Relaxed crystal structures

Tl2BaCr2O8 (R-3m), relaxed in r2SCAN+rVV10:
{"group": "R-3m", "cell": {"a": 5.7, "c": 22.016}, "sites": [["Tl", "6c", 0, 0, 0.2001], ["Ba", "3a", 0, 0, 0], ["Cr", "6c", 0, 0, 0.4037], ["O", "6c", 0, 0, 0.3293], ["O", "18h", 0.157, 0.843, 0.5714]]}

TlCoMn3O8 (R-3m), relaxed in r2SCAN+rVV10:
{"group": "R-3m", "cell": {"a": 5.635, "c": 19.932}, "sites": [["Co", "3a", 0, 0, 0], ["Mn", "9e", 0.5, 0, 0], ["Tl", "3b", 0, 0, 0.5], ["O", "6c", 0, 0, 0.2837], ["O", "18h", 0.1678, 0.8322, 0.0489]]}

TlMn3AlO8 (R-3m), relaxed in r2SCAN+rVV10:
{"group": "R-3m", "cell": {"a": 5.662, "c": 19.995}, "sites": [["Al", "3a", 0, 0, 0], ["Mn", "9e", 0.5, 0, 0], ["Tl", "3b", 0, 0, 0.5], ["O", "6c", 0, 0, 0.2844], ["O", "18h", 0.1674, 0.8326, 0.048]]}

TlMn3AlO8 (R-3m), relaxed in r2SCAN:
{"group": "R-3m", "cell": {"a": 5.676, "c": 20.277}, "sites": [["Al", "3a", 0, 0, 0], ["Mn", "9e", 0.5, 0, 0], ["Tl", "3b", 0, 0, 0.5], ["O", "6c", 0, 0, 0.2852], ["O", "18h", 0.1675, 0.8325, 0.0473]]}

Rb2Zr(BO3)2 (R-3m), relaxed in r2SCAN+rVV10:
{"group": "R-3m", "cell": {"a": 5.335, "c": 18.182}, "sites": [["Zr", "3a", 0, 0, 0], ["Rb", "6c", 0, 0, 0.2087], ["B", "6c", 0, 0, 0.3996], ["O", "18h", 0.1841, 0.8159, 0.0671]]}

TlAlTi3O8 (R-3m), relaxed in r2SCAN+rVV10:
{"group": "R-3m", "cell": {"a": 5.853, "c": 19.974}, "sites": [["Al", "3a", 0, 0, 0], ["Ti", "9e", 0.5, 0, 0], ["Tl", "3b", 0, 0, 0.5], ["O", "6c", 0, 0, 0.2836], ["O", "18h", 0.1649, 0.8351, 0.0486]]}

TlCo3TeO8 (R-3m), relaxed in r2SCAN+rVV10:
{"group": "R-3m", "cell": {"a": 5.738, "c": 19.913}, "sites": [["Te", "3a", 0, 0, 0], ["Co", "9e", 0.5, 0, 0], ["Tl", "3b", 0, 0, 0.5], ["O", "6c", 0, 0, 0.2865], ["O", "18h", 0.169, 0.831, 0.0499]]}

TlAl3TeO8 (R-3m), relaxed in r2SCAN+rVV10:
{"group": "R-3m", "cell": {"a": 5.774, "c": 20.079}, "sites": [["Te", "3a", 0, 0, 0], ["Al", "9e", 0.5, 0, 0], ["Tl", "3b", 0, 0, 0.5], ["O", "6c", 0, 0, 0.2921], ["O", "18h", 0.1637, 0.8363, 0.0503]]}

TlMn3AlO8 (R3m), relaxed in r2SCAN+rVV10:
{"group": "R3m", "cell": {"a": 5.66, "c": 19.922}, "sites": [["Al", "3a", 0, 0, 0], ["Mn", "9b", 0.4998, 0.5002, -0.0043], ["Tl", "3a", 0, 0, 0.8284], ["O", "3a", 0, 0, 0.3783], ["O", "3a", 0, 0, 0.6136], ["O", "9b", 0.8314, 0.1686, 0.0453], ["O", "9b", 0.1656, 0.8344, 0.9487]]}

TlMn3AlO8 (Cm), relaxed in r2SCAN+rVV10:
{"group": "Cm", "cell": {"a": 13.722, "b": 2.864, "c": 9.738, "beta": 134.98}, "sites": [["Tl", "2a", 0, 0.5, 0], ["Al", "2a", 0.1671, 0, 0.8133], ["Mn", "2a", 0.8369, 0, 0.1772], ["Mn", "2a", 0.3577, 0, 0.5176], ["Mn", "2a", 0.6565, 0, 0.4864], ["O", "2a", 0.2099, 0, 0.0531], ["O", "2a", 0.7995, 0, 0.9523], ["O", "2a", 0.1597, 0, 0.3582], ["O", "2a", 0.8506, 0, 0.6427], ["O", "2a", 0.1717, 0, 0.6249], ["O", "2a", 0.8428, 0, 0.3801], ["O", "2a", 0.5453, 0, 0.7065], ["O", "2a", 0.4648, 0, 0.2947]]}

TlCoMn3O8 (Cm), relaxed in r2SCAN+rVV10:
{"group": "Cm", "cell": {"a": 13.538, "b": 2.863, "c": 9.542, "beta": 133.52}, "sites": [["Tl", "2a", 0, 0.5, 0], ["Co", "2a", 0.1661, 0, 0.8196], ["Mn", "2a", 0.8363, 0, 0.177], ["Mn", "2a", 0.3594, 0, 0.5246], ["Mn", "2a", 0.6517, 0, 0.4855], ["O", "2a", 0.2082, 0, 0.0568], ["O", "2a", 0.7953, 0, 0.9453], ["O", "2a", 0.1621, 0, 0.3613], ["O", "2a", 0.8448, 0, 0.6455], ["O", "2a", 0.1551, 0, 0.613], ["O", "2a", 0.8499, 0, 0.3898], ["O", "2a", 0.5444, 0, 0.722], ["O", "2a", 0.46, 0, 0.2805]]}

TlCoMn3O8 (R3m), relaxed in r2SCAN+rVV10:
{"group": "R3m", "cell": {"a": 5.638, "c": 19.834}, "sites": [["Co", "3a", 0, 0, 0.0015], ["Mn", "9b", 0.5001, 0.4999, -0.0005], ["Tl", "3a", 0, 0, 0.835], ["O", "3a", 0, 0, 0.3825], ["O", "3a", 0, 0, 0.6164], ["O", "9b", 0.8313, 0.1687, 0.0493], ["O", "9b", 0.1665, 0.8335, 0.9511]]}

Tl2Ti(BO3)2 (R-3m), relaxed in r2SCAN+rVV10:
{"group": "R-3m", "cell": {"a": 5.122, "c": 19.093}, "sites": [["Ti", "3a", 0, 0, 0], ["Tl", "6c", 0, 0, 0.2126], ["B", "6c", 0, 0, 0.3911], ["O", "18h", 0.1787, 0.8213, 0.0598]]}

Tl2Si(BO3)2 (R-3m), relaxed in r2SCAN:
{"group": "R-3m", "cell": {"a": 4.853, "c": 21.808}, "sites": [["Si", "3a", 0, 0, 0], ["Tl", "6c", 0, 0, 0.2224], ["B", "6c", 0, 0, 0.3777], ["O", "18h", 0.1707, 0.8293, 0.0483]]}

Tl2Ge(BO3)2 (R-3m), relaxed in r2SCAN:
{"group": "R-3m", "cell": {"a": 4.977, "c": 21.219}, "sites": [["Ge", "3a", 0, 0, 0], ["Tl", "6c", 0, 0, 0.2191], ["B", "6c", 0, 0, 0.3819], ["O", "18h", 0.1745, 0.8255, 0.053]]}
